Relaxed structures from a DFT study of an adlayer of CO on N/Ti-terminated TiN(100)

They can include metastable forms and reference structures, such as a clean host or a free molecule. Learned potentials proposed many of the starting structures, and made any amorphous part.

A slab (C17N48O17Ti48), relaxed in rev-vdW-DF2 with the first 48 atoms held:
130
Lattice="10.7848 0 0 -4.148 9.9552 0 0 0 22.5" pbc="T T F"
N 0.01 0 6
Ti 2.084 0.415 6
N 4.158 0.83 6
Ti 6.232 1.244 6
N 8.306 1.659 6
Ti -0.405 2.074 6
N 1.669 2.489 6
Ti 3.743 2.904 6
N 5.817 3.318 6
Ti 7.891 3.733 6
N -0.82 4.148 6
Ti 1.254 4.563 6
N 3.328 4.978 6
Ti 5.402 5.392 6
N 7.476 5.807 6
Ti -1.234 6.222 6
N 0.84 6.637 6
Ti 2.914 7.052 6
N 4.988 7.466 6
Ti 7.062 7.881 6
N -1.649 8.296 6
Ti 0.425 8.711 6
N 2.499 9.126 6
Ti 4.573 9.54 6
Ti 0.01 0 8.115
N 2.084 0.415 8.115
Ti 4.158 0.83 8.115
N 6.232 1.244 8.115
Ti 8.306 1.659 8.115
N -0.405 2.074 8.115
Ti 1.669 2.489 8.115
N 3.743 2.904 8.115
Ti 5.817 3.318 8.115
N 7.891 3.733 8.115
Ti -0.82 4.148 8.115
N 1.254 4.563 8.115
Ti 3.328 4.978 8.115
N 5.402 5.392 8.115
Ti 7.476 5.807 8.115
N -1.234 6.222 8.115
Ti 0.84 6.637 8.115
N 2.914 7.052 8.115
Ti 4.988 7.466 8.115
N 7.062 7.881 8.115
Ti -1.649 8.296 8.115
N 0.425 8.711 8.115
Ti 2.499 9.126 8.115
N 4.573 9.54 8.115
Ti 2.068 0.404 10.204
N 4.149 0.84 10.204
Ti 6.256 1.234 10.224
N 8.309 1.659 10.224
Ti -0.425 2.066 10.247
N 1.661 2.486 10.207
Ti 3.754 2.932 10.218
N 5.826 3.327 10.228
Ti 7.88 3.765 10.233
N -0.824 4.143 10.22
Ti 1.247 4.564 10.222
N 3.339 4.99 10.249
Ti 5.43 5.426 10.25
Ti -1.275 6.231 10.205
Ti 7.048 7.848 10.24
Ti 0.442 8.696 10.207
Ti 4.577 9.511 10.229
N -4.144 9.95 10.226
N 7.478 5.811 10.256
N 0.844 6.634 10.268
Ti 2.936 7.079 10.257
N 4.99 7.462 10.28
N -1.658 8.3 10.289
N 2.504 9.118 10.274
N 2.084 0.433 12.235
Ti 4.102 0.978 12.212
Ti -0.023 0.069 12.346
N 6.236 1.279 12.252
Ti 8.32 1.675 12.313
Ti 1.657 2.482 12.29
N 3.742 2.906 12.319
Ti 5.848 3.31 12.341
N 7.902 3.704 12.305
Ti -0.82 4.01 12.313
N 1.254 4.524 12.312
Ti 3.334 4.852 12.327
N 5.428 5.346 12.316
N -1.269 6.154 12.327
Ti 0.865 6.449 12.31
N 4.622 9.553 12.283
N -0.396 2.056 12.35
N 7.057 7.874 12.363
N 0.387 8.714 12.426
N 2.911 6.984 12.484
Ti -1.84 8.366 12.481
Ti 2.659 9.207 12.611
Ti 5.092 7.44 12.775
Ti 7.471 5.733 12.922
C 0.819 9.384 13.53
C -1.065 6.777 13.572
C 2.776 7.52 13.811
O 4.263 0.277 14.174
O -0.046 6.462 14.274
C 2.081 2.115 14.421
C 0.118 0.213 14.512
C 8.415 1.677 14.522
C 5.5 2.926 14.492
C -0.469 3.981 14.499
C 5.196 6.229 14.491
C 2.82 4.82 14.587
C 2.573 9.646 14.616
C 7.627 4.669 14.683
C 4.986 8.316 14.695
C -1.625 8.861 14.654
C 7.518 6.699 14.778
O 2.51 6.925 14.852
O 2.442 1.833 15.462
O 5.073 5.623 15.474
O 0.185 0.388 15.642
O 5.269 2.665 15.573
O -0.24 3.818 15.604
O 2.518 4.475 15.634
O 8.538 1.67 15.654
O 7.688 4.189 15.737
O 2.33 9.727 15.743
O 4.835 8.57 15.811
O -1.412 8.858 15.775
O 7.498 7.107 15.862
O 0.062 6.455 17.42
C 1.113 6.66 17.796
O 4.144 1.241 18.14
C 4.313 0.158 18.432
